Relaxed surfaces of PbSn4O10 (P42/mnm)

Miller indices refer to the conventional cell with roughly a = 4.8 Å, c = 16.2 Å. A slab's termination, or an adsorbate's site, needn't be the most stable one. Unless it was free, the lattice is the bulk crystal's, which may come from another functional.

A (110) slab (80 O, 8 Pb and 32 Sn atoms), relaxed in r2SCAN+rVV10:
120
Lattice="6.7671 0 0 0 16.1952 0 0 0 27.2452" pbc="T T F"
O 0 6.362 7.078
O 0 9.834 7.078
O 0 0 7.15
O 0 3.256 7.153
O 0 12.939 7.153
Pb 0 8.098 8.177
Sn 0 1.639 8.291
Sn 0 14.557 8.291
O 2.104 1.721 8.385
O 4.663 1.721 8.385
Sn 0 4.832 8.364
O 2.127 4.876 8.436
O 4.64 4.876 8.436
O 2.127 11.319 8.436
O 4.64 11.319 8.436
Sn 0 11.364 8.364
O 2.104 14.474 8.385
O 4.663 14.474 8.385
O 2.167 8.098 8.457
O 4.6 8.098 8.457
Pb 3.384 0 8.627
Sn 3.384 3.283 8.724
Sn 3.384 6.474 8.741
Sn 3.384 9.722 8.741
Sn 3.384 12.913 8.724
O 0 0 9.687
O 0 3.224 9.782
O 0 6.41 9.766
O 0 9.785 9.766
O 0 12.971 9.782
O 3.384 0 10.734
O 3.384 3.24 10.708
O 3.384 6.409 10.718
O 3.384 9.786 10.718
O 3.384 12.955 10.708
Pb 0 0 11.789
Sn 0 3.261 11.816
Sn 0 6.449 11.776
Sn 0 9.746 11.776
Sn 0 12.934 11.816
O 1.35 1.698 11.919
O 5.417 1.698 11.919
O 1.328 4.851 11.898
O 5.439 4.851 11.898
O 1.267 8.098 11.91
O 5.5 8.098 11.91
O 1.328 11.344 11.898
O 5.439 11.344 11.898
O 1.35 14.497 11.919
O 5.417 14.497 11.919
Sn 3.384 1.631 12.052
Sn 3.384 4.828 12.062
Pb 3.384 8.098 12.131
Sn 3.384 11.367 12.062
Sn 3.384 14.564 12.052
O 3.384 0 13.288
O 3.384 3.237 13.335
O 3.384 12.958 13.335
O 3.384 6.381 13.39
O 3.384 9.814 13.39
O 0 3.237 13.91
O 0 6.381 13.855
O 0 9.814 13.855
O 0 12.958 13.91
O 0 0 13.958
Pb 0 8.098 15.115
Sn 0 1.631 15.194
Sn 0 4.828 15.184
Sn 0 11.367 15.184
Sn 0 14.564 15.194
O 2.034 1.698 15.327
O 4.733 1.698 15.327
O 2.056 4.851 15.347
O 4.712 4.851 15.347
O 2.116 8.098 15.335
O 4.651 8.098 15.335
O 2.056 11.344 15.347
O 4.712 11.344 15.347
O 2.034 14.497 15.327
O 4.733 14.497 15.327
Sn 3.384 3.261 15.429
Sn 3.384 12.934 15.429
Pb 3.384 0 15.457
Sn 3.384 6.449 15.47
Sn 3.384 9.746 15.47
O 0 0 16.511
O 0 3.24 16.538
O 0 6.409 16.527
O 0 9.786 16.527
O 0 12.955 16.538
O 3.384 3.224 17.464
O 3.384 6.41 17.479
O 3.384 9.785 17.479
O 3.384 12.971 17.464
O 3.384 0 17.558
Sn 0 3.283 18.521
Sn 0 6.474 18.504
Sn 0 9.722 18.504
Sn 0 12.913 18.521
Pb 0 0 18.618
O 1.256 4.876 18.81
O 5.511 4.876 18.81
O 1.217 8.098 18.789
O 5.55 8.098 18.789
O 1.256 11.319 18.81
O 5.511 11.319 18.81
O 1.279 1.721 18.86
O 5.488 1.721 18.86
Sn 3.384 4.832 18.881
Sn 3.384 11.364 18.881
O 1.279 14.474 18.86
O 5.488 14.474 18.86
Sn 3.384 1.639 18.954
Sn 3.384 14.557 18.954
Pb 3.384 8.098 19.068
O 3.384 0 20.095
O 3.384 3.256 20.092
O 3.384 12.939 20.092
O 3.384 6.362 20.167
O 3.384 9.834 20.167

A (100) slab (60 O, 6 Pb and 24 Sn atoms), relaxed in r2SCAN+rVV10:
90
Lattice="4.7851 0 0 0 16.1952 0 0 0 28.2739" pbc="T T F"
O 1.673 6.348 7.04
O 1.673 9.847 7.04
O 1.706 3.226 7.094
O 1.706 12.969 7.094
O 1.595 0 7.151
Pb 2.301 8.098 7.999
Sn 2.265 1.621 8.129
Sn 2.265 14.574 8.129
Sn 2.32 4.806 8.166
Sn 2.32 11.389 8.166
O 3.377 0 8.928
O 3.418 3.211 9.002
O 3.441 6.393 8.962
O 3.441 9.803 8.962
O 3.418 12.984 9.002
O 0.944 4.844 9.647
O 0.926 8.098 9.647
O 0.944 11.351 9.647
O 0.962 1.696 9.663
O 0.962 14.499 9.663
Sn 4.758 6.464 10.512
Sn 4.758 9.732 10.512
Pb 4.725 0 10.562
Sn 4.745 3.263 10.56
Sn 4.745 12.932 10.56
O 3.792 4.868 11.439
O 3.846 8.098 11.389
O 3.792 11.328 11.439
O 3.777 1.702 11.49
O 3.777 14.493 11.49
O 1.407 3.242 12.032
O 1.389 6.396 11.995
O 1.389 9.799 11.995
O 1.407 12.953 12.032
O 1.451 0 12.069
Sn 2.355 4.833 12.933
Pb 2.35 8.098 12.913
Sn 2.355 11.363 12.933
Sn 2.348 1.644 12.955
Sn 2.348 14.551 12.955
O 3.251 0 13.832
O 3.298 3.245 13.862
O 3.308 6.403 13.859
O 3.308 9.792 13.859
O 3.298 12.95 13.862
O 0.916 1.695 14.415
O 0.905 4.853 14.412
O 0.859 8.098 14.442
O 0.905 11.343 14.412
O 0.916 14.501 14.415
Sn 4.748 3.265 15.341
Sn 4.741 6.453 15.319
Sn 4.741 9.742 15.319
Sn 4.748 12.93 15.341
Pb 4.743 0 15.361
O 3.799 4.855 16.241
O 3.843 8.098 16.205
O 3.799 11.34 16.241
O 3.781 1.701 16.279
O 3.781 14.494 16.279
O 1.4 3.23 16.835
O 1.385 6.395 16.784
O 1.385 9.8 16.784
O 1.4 12.965 16.835
O 1.453 0 16.885
Sn 2.353 4.834 17.713
Pb 2.332 8.098 17.712
Sn 2.353 11.361 17.713
Sn 2.365 1.634 17.762
Sn 2.365 14.561 17.762
O 3.318 0 18.627
O 3.336 3.254 18.627
O 3.355 6.401 18.611
O 3.355 9.794 18.611
O 3.336 12.942 18.627
O 1.048 1.705 19.312
O 1.025 4.887 19.272
O 0.984 8.098 19.346
O 1.025 11.309 19.272
O 1.048 14.49 19.312
Sn 4.713 3.291 20.108
Sn 4.658 6.477 20.145
Sn 4.658 9.718 20.145
Sn 4.713 12.904 20.108
Pb 4.694 0 20.275
O 3.988 8.098 21.123
O 4.066 1.749 21.234
O 4.098 4.871 21.18
O 4.098 11.324 21.18
O 4.066 14.446 21.234

A (201) slab (100 O, 10 Pb and 40 Sn atoms), relaxed in r2SCAN+rVV10:
150
Lattice="4.7851 0 0 0 32.7419 0 0 0 28.8118" pbc="T T F"
O 0.648 1.273 7.137
O 0.691 4.415 7.618
Pb 4.634 32.321 7.978
O 3.684 30.57 8.126
O 0.818 7.559 8.2
Sn 0.065 2.737 8.467
O 0.695 10.71 8.636
O 1.805 28.531 8.706
Sn 0.125 5.835 8.913
O 3.634 1.158 9.014
O 0.704 13.747 9.011
O 1.452 31.949 9.336
Sn 0.13 8.993 9.429
O 3.729 4.152 9.505
O 0.705 17.155 9.462
Sn 2.582 27.04 9.738
O 3.568 25.403 9.77
Sn 2.459 30.141 9.774
O 1.392 2.408 9.933
O 3.779 7.28 9.93
Sn 0.067 12.094 9.941
O 0.68 20.197 9.887
Pb 0.068 15.324 10.215
O 1.408 5.492 10.424
O 0.875 23.357 10.377
Sn 2.384 0.66 10.522
O 3.745 10.393 10.519
O 3.572 28.557 10.608
Sn 0.051 18.522 10.778
O 3.712 13.508 10.94
O 1.031 26.668 10.921
O 3.41 31.646 10.91
O 1.408 8.818 10.983
Sn 2.418 3.817 11.058
Sn 0.114 21.661 11.099
O 1.115 29.826 11.34
O 1.43 11.9 11.427
O 3.697 16.852 11.359
Sn 4.772 24.86 11.362
Pb 2.46 7.025 11.568
O 3.365 2.09 11.658
O 3.716 19.985 11.765
O 0.988 0.457 11.945
O 1.443 15.075 11.85
Sn 2.439 10.234 12.096
O 3.771 23.141 12.07
Sn 0.105 28.11 12.072
O 3.4 5.195 12.213
O 1.406 18.28 12.263
O 0.982 3.578 12.513
Sn 2.412 13.372 12.515
O 3.818 26.386 12.546
Pb 0.056 31.328 12.491
O 1.366 21.364 12.65
O 3.418 8.541 12.751
Sn 2.398 16.575 12.915
O 0.951 6.765 13.047
O 1.383 24.78 12.972
Sn 0.015 1.853 13.118
O 3.404 11.668 13.197
O 3.924 29.533 13.217
Sn 2.42 19.737 13.335
O 1.516 27.908 13.499
O 1.02 9.997 13.577
O 3.347 14.856 13.567
O 3.852 0.124 13.698
Sn 0.043 5.018 13.67
Pb 2.384 22.972 13.658
O 1.013 13.096 14.003
O 3.388 18.044 13.985
O 1.546 31.104 14.016
Sn 2.434 26.156 14.095
Sn 0.075 8.263 14.171
O 3.868 3.281 14.278
O 0.996 16.419 14.399
O 3.389 21.187 14.413
O 1.476 1.582 14.534
Sn 2.468 29.343 14.64
Sn 0.042 11.45 14.717
O 3.939 6.502 14.796
O 0.996 19.562 14.827
O 3.406 24.51 14.809
O 1.459 4.74 15.114
Sn 2.436 32.588 15.142
Pb 4.776 14.634 15.154
O 0.954 22.75 15.245
O 3.412 27.608 15.234
O 3.909 9.697 15.312
Sn 0.028 17.868 15.477
O 1.531 8.073 15.595
O 1.012 25.938 15.614
Sn 2.407 3.01 15.694
O 3.775 12.826 15.84
O 3.343 30.84 15.765
Sn 0.005 21.031 15.897
O 1.026 29.065 16.061
O 3.759 16.241 16.162
O 3.375 1.286 16.298
Pb 2.449 6.278 16.321
O 1.426 11.22 16.266
Sn 0.019 24.234 16.297
O 3.799 19.326 16.549
O 1.008 32.411 16.599
Sn 2.498 9.496 16.739
O 1.379 14.465 16.742
Sn 0.046 27.372 16.716
O 3.381 4.407 16.867
O 1.324 17.621 17.047
O 3.835 22.531 16.962
O 0.972 2.774 17.154
Pb 0.067 30.581 17.244
O 3.823 25.706 17.384
O 3.507 7.779 17.472
Sn 2.379 12.746 17.45
O 1.305 20.753 17.452
Sn 2.506 15.945 17.713
Sn 0.025 1.047 17.754
O 3.8 28.788 17.829
O 1.018 5.959 17.902
O 3.424 10.938 17.891
O 1.319 24.098 17.872
Sn 2.443 19.084 18.033
O 1.179 9.049 18.204
Sn 4.777 4.204 18.29
O 1.353 27.212 18.292
O 3.267 14.249 18.435
O 3.8 32.114 18.388
Pb 2.46 22.282 18.597
O 3.785 2.456 18.878
O 3.072 17.408 18.925
Sn 2.459 25.512 18.871
O 1.386 30.325 18.882
Sn 0.067 7.465 19.038
O 1.176 12.203 19.042
Sn 0.189 10.565 19.074
O 1.337 0.712 19.307
O 3.098 20.451 19.35
Sn 2.523 28.613 19.383
O 3.844 5.657 19.476
O 1.241 3.705 19.798
O 3.096 23.858 19.801
Sn 2.518 31.771 19.898
O 4.197 9.075 20.106
O 3.088 26.896 20.176
Sn 2.457 2.126 20.345
O 3.211 30.047 20.612
O 1.292 7.035 20.686
Pb 2.241 5.284 20.834
O 3.083 0.449 21.194
O 3.041 3.59 21.675

A (110) slab (120 O, 12 Pb and 48 Sn atoms), relaxed in r2SCAN+rVV10 with the first 60 atoms held:
180
Lattice="6.7671 0 0 0 16.1952 0 0 0 34.0123" pbc="T T F"
O 0 3.242 13.997
O 0 6.398 13.977
O 0 9.797 13.977
O 0 12.953 13.997
O 0 0 14.059
Pb 3.384 0 15.314
Sn 0 1.647 15.314
O 2.046 1.699 15.314
O 4.721 1.699 15.314
Sn 3.384 3.267 15.314
Sn 0 4.831 15.314
O 2.067 4.855 15.314
O 4.701 4.855 15.314
Sn 3.384 6.451 15.314
Pb 0 8.098 15.314
O 2.128 8.098 15.314
O 4.639 8.098 15.314
Sn 3.384 9.744 15.314
O 2.067 11.34 15.314
O 4.701 11.34 15.314
Sn 0 11.365 15.314
Sn 3.384 12.928 15.314
Sn 0 14.549 15.314
O 2.046 14.496 15.314
O 4.721 14.496 15.314
O 0 0 16.57
O 0 3.242 16.631
O 0 12.953 16.631
O 0 6.398 16.652
O 0 9.797 16.652
O 3.384 0 17.442
O 3.384 3.242 17.381
O 3.384 6.398 17.361
O 3.384 9.797 17.361
O 3.384 12.953 17.381
Pb 0 0 18.698
Sn 3.384 1.647 18.698
O 1.337 1.699 18.698
O 5.43 1.699 18.698
Sn 0 3.267 18.698
Sn 3.384 4.831 18.698
O 1.317 4.855 18.698
O 5.45 4.855 18.698
Sn 0 6.451 18.698
O 1.256 8.098 18.698
Pb 3.384 8.098 18.698
O 5.511 8.098 18.698
Sn 0 9.744 18.698
O 1.317 11.34 18.698
O 5.45 11.34 18.698
Sn 3.384 11.365 18.698
Sn 0 12.928 18.698
O 1.337 14.496 18.698
Sn 3.384 14.549 18.698
O 5.43 14.496 18.698
O 3.384 0 19.954
O 3.384 3.242 20.015
O 3.384 6.398 20.035
O 3.384 9.797 20.035
O 3.384 12.953 20.015
O 0 0 7.216
O 0 3.256 7.216
O 0 6.374 7.156
O 0 9.821 7.156
O 0 12.939 7.216
Pb 0 8.098 8.283
Sn 0 1.638 8.359
O 2.104 1.722 8.365
O 4.663 1.722 8.365
Sn 0 4.834 8.427
O 2.127 4.875 8.407
O 4.64 4.875 8.407
O 2.172 8.098 8.425
O 4.595 8.098 8.425
O 2.127 11.321 8.407
O 4.64 11.321 8.407
Sn 0 11.361 8.427
O 2.104 14.473 8.365
O 4.663 14.473 8.365
Sn 0 14.557 8.359
Pb 3.384 0 8.566
Sn 3.384 3.283 8.67
Sn 3.384 6.471 8.677
Sn 3.384 9.725 8.677
Sn 3.384 12.912 8.67
O 0 0 9.76
O 0 3.228 9.844
O 0 12.967 9.844
O 0 6.404 9.851
O 0 9.791 9.851
O 3.384 0 10.673
O 3.384 3.244 10.655
O 3.384 6.397 10.653
O 3.384 9.798 10.653
O 3.384 12.951 10.655
Pb 0 0 11.882
O 1.352 1.7 11.941
O 5.415 1.7 11.941
Sn 0 3.263 11.897
O 1.329 4.852 11.939
O 5.438 4.852 11.939
Sn 0 6.449 11.885
O 1.269 8.098 11.947
O 5.498 8.098 11.947
Sn 0 9.746 11.885
O 1.329 11.343 11.939
O 5.438 11.343 11.939
Sn 0 12.933 11.897
O 1.352 14.495 11.941
O 5.415 14.495 11.941
Sn 3.384 1.633 11.974
Sn 3.384 4.825 11.998
Pb 3.384 8.098 12.018
Sn 3.384 11.37 11.998
Sn 3.384 14.562 11.974
O 3.384 0 13.199
O 3.384 3.232 13.265
O 3.384 6.392 13.293
O 3.384 9.803 13.293
O 3.384 12.963 13.265
O 0 3.232 20.748
O 0 6.392 20.72
O 0 9.803 20.72
O 0 12.963 20.748
O 0 0 20.813
Sn 0 1.633 22.039
Sn 0 4.825 22.014
Pb 0 8.098 21.994
Sn 0 11.37 22.014
Sn 0 14.562 22.039
Pb 3.384 0 22.13
O 2.031 1.7 22.071
O 4.736 1.7 22.071
Sn 3.384 3.263 22.116
O 2.054 4.852 22.073
O 4.713 4.852 22.073
Sn 3.384 6.449 22.127
O 2.114 8.098 22.065
O 4.653 8.098 22.065
Sn 3.384 9.746 22.127
O 2.054 11.343 22.073
O 4.713 11.343 22.073
Sn 3.384 12.933 22.116
O 2.031 14.495 22.071
O 4.736 14.495 22.071
O 0 0 23.34
O 0 3.244 23.358
O 0 6.397 23.36
O 0 9.798 23.36
O 0 12.951 23.358
O 3.384 3.228 24.168
O 3.384 6.404 24.161
O 3.384 9.791 24.161
O 3.384 12.967 24.168
O 3.384 0 24.252
Sn 0 3.283 25.342
Sn 0 6.471 25.336
Sn 0 9.725 25.336
Sn 0 12.912 25.342
Pb 0 0 25.446
O 1.279 1.722 25.647
O 5.488 1.722 25.647
Sn 3.384 4.834 25.585
O 1.256 4.875 25.605
O 5.511 4.875 25.605
O 1.212 8.098 25.587
O 5.556 8.098 25.587
O 1.256 11.321 25.605
O 5.511 11.321 25.605
Sn 3.384 11.361 25.585
O 1.279 14.473 25.647
O 5.488 14.473 25.647
Sn 3.384 1.638 25.654
Pb 3.384 8.098 25.73
Sn 3.384 14.557 25.654
O 3.384 0 26.797
O 3.384 3.256 26.797
O 3.384 12.939 26.797
O 3.384 6.374 26.856
O 3.384 9.821 26.856
